Relaxed structures from a DFT study of the gas-phase ligand exchange RhF6 + AlH(CH3)2 → RhHF5 + Al(CH3)2F

They can include metastable forms and fragments. Learned potentials proposed many of the starting structures.

The reactants' complex (1 Al, 2 C, 6 F, 7 H and 1 Rh atoms, quartet), relaxed in ωB97X-D3(BJ):
17
pbc="F F F"
Rh 2.093 -0.777 -0.921
F 2.655 -0.353 -2.6
F 1.304 -1.149 0.846
F 2.499 0.865 -0.291
F 0.223 -0.117 -1.105
F 1.473 -2.385 -1.446
F 3.753 -1.425 -0.571
Al -0.456 -0.456 0.601
C -0.438 1.129 1.721
H -1.443 1.441 2.047
H 0.022 1.98 1.191
H 0.166 0.947 2.626
C -2.566 0.488 -0.638
H -3.269 0.349 0.186
H -2.138 1.48 -0.807
H -2.567 -0.236 -1.457
H -1.311 -1.78 0.615
